Relaxed structures: Fm-3m Li2Se(110) on Pm-3m BaSnO3(100)

2 cells of Li2Se(110) on 3 of BaSnO3(100), with [1-10] along [010]; the film is strained by +3.9% and −2.1% in the plane and −0.4% along its normal. The learned potential PET-MAD placed the film on the substrate, for up to three pairs of terminations. DFT then relaxed up to 6 Å on each side of the interface, with the rest of the substrate held and the rest of the film rigid, and the same atoms of each slab alone.

The interface (15 Ba, 36 Li, 45 O, 18 Se and 15 Sn atoms), relaxed in r2SCAN+rVV10:
129
Lattice="4.1233 0 0 0 12.3698 0 0 0 51.2" pbc="T T F"
O 2.059 2.06 6.865
O 2.059 6.183 6.865
O 2.059 10.307 6.865
Ba 0.001 -0.001 6.989
Ba 0.001 4.122 6.989
Ba 0.001 8.245 6.989
O 0 2.06 8.925
Sn 2.061 2.059 8.904
O 2.062 4.122 8.926
O 0 6.183 8.925
Sn 2.061 6.183 8.904
O 2.062 8.245 8.926
O 0 10.306 8.925
Sn 2.061 10.306 8.904
O 2.062 12.368 8.926
O 2.061 2.062 10.975
Ba 4.121 4.12 11.004
O 2.061 6.185 10.975
Ba 4.121 8.244 11.004
O 2.061 10.309 10.975
Ba 4.121 12.367 11.004
O 2.062 0 13.038
O 0 2.062 13.038
Sn 2.062 2.062 13.038
O 2.062 4.123 13.038
O 0 6.185 13.038
Sn 2.062 6.185 13.038
O 2.062 8.246 13.038
O 0 10.308 13.038
Sn 2.062 10.308 13.038
Ba 0 0 15.1
O 2.062 2.062 15.1
Ba 0 4.123 15.1
O 2.062 6.185 15.1
Ba 0 8.246 15.1
O 2.062 10.308 15.1
O 2.062 0 17.161
O 0 2.062 17.161
Sn 2.062 2.062 17.161
O 2.062 4.123 17.161
O 0 6.185 17.161
Sn 2.062 6.185 17.161
O 2.062 8.246 17.161
O 0 10.308 17.161
Sn 2.062 10.308 17.161
Ba 0 0 19.223
O 2.062 2.062 19.223
Ba 0 4.123 19.223
O 2.062 6.185 19.223
Ba 0 8.246 19.223
O 2.062 10.308 19.223
O 2.061 0.006 21.272
O 0 2.061 21.292
Sn 2.062 2.083 21.289
O 2.062 4.13 21.272
O 0 6.191 21.313
Sn 2.062 6.168 21.296
O 2.06 8.229 21.253
O 0 10.309 21.274
Sn 2.062 10.301 21.259
Ba 4.122 0.057 23.262
Ba 4.122 8.19 23.296
O 2.066 10.19 23.294
O 2.062 2.132 23.357
O 2.064 6.196 23.39
Ba 0.001 4.116 23.469
O 2.058 12.314 24.935
Sn 2.062 10.363 25.302
Sn 2.061 1.991 25.439
O 0.002 6.326 25.441
O 2.009 8.373 25.389
O 0 2.079 25.537
O 2.062 4.092 25.451
Sn 2.067 6.164 25.471
O 4.116 10.319 25.858
Li 0.103 8.229 26.549
Li 4.121 11.487 27.495
Li 0 2.185 27.588
Li 0.005 5.338 27.656
Se 2.061 0.792 27.871
Se 2.067 6.696 27.994
Li 2.072 8.552 29.685
Se 0.009 10.062 29.708
Se 0.003 3.726 29.761
Li 2.065 2.26 29.88
Li 2.065 5.172 29.907
Li 2.069 11.511 29.875
Se 2.068 6.905 31.845
Li 0.007 8.466 31.808
Se 2.068 0.703 31.911
Li 0.005 2.237 31.89
Li 0.005 5.364 31.866
Li 0.007 11.522 31.869
Li 2.068 2.25 33.964
Se 0.006 3.8 33.964
Li 2.067 5.349 33.964
Li 2.068 8.435 33.964
Se 0.006 9.984 33.964
Li 2.067 11.534 33.964
Se 2.068 0.707 36.061
Li 0.005 2.256 36.061
Li 0.007 5.343 36.062
Se 2.068 6.892 36.061
Li 0.005 8.441 36.061
Li 0.007 11.528 36.062
Li 2.068 2.25 38.159
Se 0.006 3.8 38.158
Li 2.067 5.349 38.158
Li 2.068 8.435 38.159
Se 0.006 9.984 38.158
Li 2.067 11.534 38.158
Se 2.068 0.707 40.219
Li 0.007 2.258 40.241
Li 0.008 5.342 40.242
Se 2.068 6.891 40.219
Li 0.007 8.443 40.241
Li 0.008 11.527 40.242
Li 2.071 2.232 42.317
Li 2.069 5.367 42.316
Li 2.071 8.417 42.317
Li 2.069 11.552 42.316
Se 0.008 3.799 42.38
Se 0.008 9.983 42.38
Li 0.011 2.059 44.278
Li 0.011 5.537 44.281
Li 0.011 8.243 44.278
Li 0.011 11.722 44.281
Se 2.073 0.705 44.356
Se 2.073 6.89 44.356

The strained slab of Fm-3m Li2Se(110) alone (36 Li and 18 Se atoms), relaxed in r2SCAN+rVV10:
54
Lattice="4.1233 0 0 0 12.3698 0 0 0 30.24" pbc="T T F"
Se 2.069 0.646 6.802
Se 2.068 6.91 6.802
Li 0.008 2.023 6.882
Li 0.006 5.531 6.881
Li 0.006 8.279 6.873
Li 0.007 11.646 6.871
Li 2.067 2.203 8.841
Se 0.006 3.779 8.783
Li 2.068 5.354 8.842
Se 0.006 9.964 8.81
Li 2.067 8.396 8.854
Li 2.068 11.529 8.854
Li 0.005 2.24 10.93
Li 0.004 5.318 10.93
Li 0.005 8.419 10.934
Li 0.004 11.509 10.935
Se 2.066 0.691 10.956
Se 2.066 6.867 10.956
Li 2.065 2.23 13.029
Se 0.003 3.779 13.029
Li 2.064 5.328 13.028
Li 2.065 8.415 13.029
Se 0.003 9.964 13.029
Li 2.064 11.513 13.028
Se 2.064 0.686 15.126
Li 0.002 2.236 15.125
Li 0.004 5.322 15.126
Se 2.064 6.871 15.126
Li 0.002 8.421 15.125
Li 0.004 11.507 15.126
Li 2.065 2.23 17.223
Se 0.003 3.779 17.223
Li 2.064 5.328 17.223
Li 2.065 8.415 17.223
Se 0.003 9.964 17.223
Li 2.064 11.513 17.223
Se 2.065 0.686 19.283
Li 0.004 2.238 19.305
Li 0.004 5.321 19.307
Se 2.065 6.871 19.283
Li 0.004 8.423 19.305
Li 0.004 11.506 19.307
Li 2.068 2.211 21.382
Se 0.005 3.778 21.445
Li 2.066 5.347 21.38
Li 2.068 8.396 21.382
Se 0.005 9.963 21.445
Li 2.066 11.531 21.38
Li 0.007 2.038 23.343
Li 0.008 5.517 23.346
Li 0.007 8.223 23.343
Li 0.008 11.701 23.346
Se 2.07 0.685 23.421
Se 2.07 6.87 23.421

The interface (15 Ba, 36 Li, 45 O, 18 Se and 15 Sn atoms), relaxed in r2SCAN+rVV10:
129
Lattice="4.1233 0 0 0 12.3698 0 0 0 51.2" pbc="T T F"
Sn 2.06 2.06 6.73
O 4.122 2.059 6.711
O 2.064 4.122 6.711
Sn 2.06 6.184 6.73
O 4.122 6.182 6.711
O 2.064 8.245 6.711
Sn 2.06 10.307 6.73
O 4.122 10.306 6.711
O 2.064 12.368 6.711
Ba 4.122 4.12 8.702
Ba 4.122 8.243 8.702
Ba 4.122 12.366 8.702
O 2.062 2.061 8.756
O 2.062 6.184 8.756
O 2.062 10.307 8.756
O 0.001 2.061 10.812
Sn 2.062 2.06 10.818
O 2.064 4.122 10.813
O 0.001 6.185 10.812
Sn 2.062 6.183 10.818
O 2.064 8.245 10.813
O 0.001 10.308 10.812
Sn 2.062 10.306 10.818
O 2.064 12.368 10.813
Ba 0 0 12.872
O 2.062 2.062 12.872
Ba 0 4.123 12.872
O 2.062 6.185 12.872
Ba 0 8.246 12.872
O 2.062 10.308 12.872
O 2.062 0 14.934
O 0 2.062 14.934
Sn 2.062 2.062 14.934
O 2.062 4.123 14.934
O 0 6.185 14.934
Sn 2.062 6.185 14.934
O 2.062 8.246 14.934
O 0 10.308 14.934
Sn 2.062 10.308 14.934
Ba 0 0 16.996
O 2.062 2.062 16.996
Ba 0 4.123 16.996
O 2.062 6.185 16.996
Ba 0 8.246 16.996
O 2.062 10.308 16.996
O 2.062 0 19.057
O 0 2.062 19.057
Sn 2.062 2.062 19.057
O 2.062 4.123 19.057
O 0 6.185 19.057
Sn 2.062 6.185 19.057
O 2.062 8.246 19.057
O 0 10.308 19.057
Sn 2.062 10.308 19.057
Ba 0 0 21.087
O 2.062 2.062 21.116
Ba 0 4.115 21.1
O 2.062 6.179 21.117
Ba 0 8.231 21.098
O 2.062 10.289 21.108
O 2.062 0.001 23.12
O 0 10.28 23.096
O 0 2.073 23.171
Sn 2.062 2.059 23.199
O 2.062 4.105 23.154
O 0 6.16 23.176
Sn 2.062 6.16 23.193
O 2.062 8.216 23.183
Sn 2.062 10.288 23.169
Ba 0 12.311 25.004
Ba 0 4.092 25.132
Ba 0 8.291 25.108
O 2.062 6.064 25.233
O 2.062 10.303 25.208
O 2.062 2.099 25.27
Li 2.062 6.012 27.044
Li 2.062 1.801 27.198
Li 2.062 11.293 27.925
Se 0 0.413 28.035
Se 0 6.984 28.048
Li 2.062 8.139 28.545
Se 2.062 3.672 29.705
Li 0 2.153 29.843
Li 0 5.171 29.823
Se 2.062 9.917 30.125
Li 0 11.455 30.119
Li 0 8.417 30.232
Li 2.062 2.193 31.969
Li 2.062 5.157 31.963
Se 0 0.642 32.101
Se 0 6.736 32.086
Li 2.062 8.259 32.178
Li 2.062 11.496 32.166
Li 0.001 2.14 34.175
Se 2.062 3.689 34.175
Li 0 5.239 34.175
Li 0.001 8.325 34.175
Se 2.062 9.874 34.175
Li 0 11.423 34.175
Se 0 0.597 36.273
Li 2.061 2.146 36.272
Li 2.063 5.232 36.273
Se 0 6.782 36.273
Li 2.061 8.331 36.272
Li 2.063 11.417 36.273
Li 0.001 2.14 38.37
Se 2.062 3.689 38.37
Li 0 5.239 38.369
Li 0.001 8.325 38.37
Se 2.062 9.874 38.37
Li 0 11.423 38.369
Se 0.001 0.596 40.43
Se 0.001 6.781 40.43
Li 2.063 2.148 40.452
Li 2.064 5.231 40.454
Li 2.063 8.333 40.452
Li 2.064 11.416 40.454
Li 0.004 2.121 42.528
Li 0.001 5.257 42.527
Li 0.004 8.306 42.528
Li 0.001 11.442 42.527
Se 2.064 3.688 42.591
Se 2.064 9.873 42.591
Li 2.067 1.948 44.489
Li 2.067 5.427 44.492
Li 2.067 8.133 44.489
Li 2.067 11.612 44.492
Se 0.006 0.595 44.568
Se 0.006 6.78 44.568
